Relaxed structures from a DFT study of AlMe3 adsorbed on Ru(0001), with a quarter layer of O in hcp hollows (2×2)

They can include metastable forms and reference structures, such as a clean host or a free molecule. Learned potentials proposed many of the starting structures, and made any amorphous part.

A slab (O4Ru64), relaxed in vdW-DF2 with the first 32 atoms held:
68
Lattice="11.1785 0 0 -5.5893 9.6809 0 0 0 29.0136" pbc="T T F"
Ru 0 1.613 5.181
Ru 2.795 1.613 5.181
Ru 5.589 1.613 5.181
Ru 8.384 1.613 5.181
Ru -1.398 4.034 5.181
Ru 1.398 4.034 5.181
Ru 4.191 4.034 5.181
Ru 6.987 4.034 5.181
Ru -2.795 6.455 5.181
Ru 0 6.455 5.181
Ru 2.795 6.455 5.181
Ru 5.589 6.455 5.181
Ru -4.191 8.874 5.181
Ru -1.398 8.874 5.181
Ru 1.398 8.874 5.181
Ru 4.191 8.874 5.181
Ru 1.398 0.807 7.384
Ru 4.191 0.807 7.384
Ru 6.987 0.807 7.384
Ru 9.782 0.807 7.384
Ru 0 3.227 7.384
Ru 2.795 3.227 7.384
Ru 5.589 3.227 7.384
Ru 8.384 3.227 7.384
Ru -1.398 5.647 7.384
Ru 1.398 5.647 7.384
Ru 4.191 5.647 7.384
Ru 6.987 5.647 7.384
Ru -2.795 8.068 7.384
Ru 0 8.068 7.384
Ru 2.795 8.068 7.384
Ru 5.589 8.068 7.384
Ru 0.006 1.611 9.543
Ru 5.595 1.611 9.544
Ru -2.789 6.452 9.543
Ru 2.8 6.452 9.543
Ru 2.799 1.582 9.609
Ru 8.388 1.582 9.609
Ru -1.366 4.048 9.609
Ru 4.224 4.047 9.61
Ru 1.367 4.051 9.605
Ru 6.956 4.051 9.605
Ru 0.004 6.422 9.609
Ru 5.594 6.422 9.609
Ru -4.16 8.888 9.61
Ru -1.427 8.892 9.605
Ru 1.429 8.888 9.61
Ru 4.162 8.892 9.605
Ru 2.792 3.23 11.668
Ru 8.383 3.231 11.669
Ru -0.001 8.069 11.668
Ru 5.587 8.071 11.668
Ru 1.496 0.752 11.779
Ru 4.105 0.759 11.777
Ru 7.083 0.753 11.779
Ru 9.692 0.759 11.777
Ru 0 3.331 11.777
Ru 5.588 3.333 11.78
Ru -1.3 5.593 11.778
Ru 1.308 5.599 11.777
Ru 4.289 5.594 11.778
Ru 6.898 5.6 11.776
Ru -2.795 8.172 11.779
Ru 2.793 8.173 11.779
O 0.007 1.611 12.899
O 5.596 1.613 12.901
O -2.788 6.452 12.9
O 2.801 6.452 12.9
